Relaxed crystal structures

Mg2Ga2Se4S (P-3m1), relaxed in vdW-DF3-opt2:
{"group": "P-3m1", "cell": {"a": 3.862, "c": 15.862}, "sites": [["Mg", "2d", "1/3", "2/3", 0.0936], ["Ga", "2d", "1/3", "2/3", 0.6713], ["Se", "2d", "1/3", "2/3", 0.3998], ["Se", "2d", "1/3", "2/3", 0.8181], ["S", "1a", 0, 0, 0]]}

Mg2Al2Se5 (P-3m1), relaxed in vdW-DF3-opt2:
{"group": "P-3m1", "cell": {"a": 3.888, "c": 16.004}, "sites": [["Mg", "2d", "1/3", "2/3", 0.0996], ["Al", "2d", "1/3", "2/3", 0.6682], ["Se", "1a", 0, 0, 0], ["Se", "2d", "1/3", "2/3", 0.3991], ["Se", "2d", "1/3", "2/3", 0.8122]]}

Mg2Ga2SeS4 (P-3m1), relaxed in vdW-DF3-opt2:
{"group": "P-3m1", "cell": {"a": 3.754, "c": 15.326}, "sites": [["Mg", "2d", "1/3", "2/3", 0.1063], ["Ga", "2d", "1/3", "2/3", 0.6648], ["Se", "1a", 0, 0, 0], ["S", "2d", "1/3", "2/3", 0.4], ["S", "2d", "1/3", "2/3", 0.8087]]}

Mg2Al2Se4S (P-3m1), relaxed in vdW-DF3-opt2:
{"group": "P-3m1", "cell": {"a": 3.842, "c": 15.878}, "sites": [["Mg", "2d", "1/3", "2/3", 0.0933], ["Al", "2d", "1/3", "2/3", 0.6714], ["Se", "2d", "1/3", "2/3", 0.3977], ["Se", "2d", "1/3", "2/3", 0.8163], ["S", "1a", 0, 0, 0]]}

Mg2In2SeS4 (P-3m1), relaxed in vdW-DF3-opt2:
{"group": "P-3m1", "cell": {"a": 3.902, "c": 15.737}, "sites": [["Mg", "2d", "1/3", "2/3", 0.102], ["In", "2d", "1/3", "2/3", 0.6667], ["Se", "1a", 0, 0, 0], ["S", "2d", "1/3", "2/3", 0.4062], ["S", "2d", "1/3", "2/3", 0.8191]]}

Mg2In2Se4S (P-3m1), relaxed in vdW-DF3-opt2:
{"group": "P-3m1", "cell": {"a": 3.993, "c": 16.291}, "sites": [["Mg", "2d", "1/3", "2/3", 0.0902], ["In", "2d", "1/3", "2/3", 0.6732], ["Se", "2d", "1/3", "2/3", 0.4061], ["Se", "2d", "1/3", "2/3", 0.8276], ["S", "1a", 0, 0, 0]]}
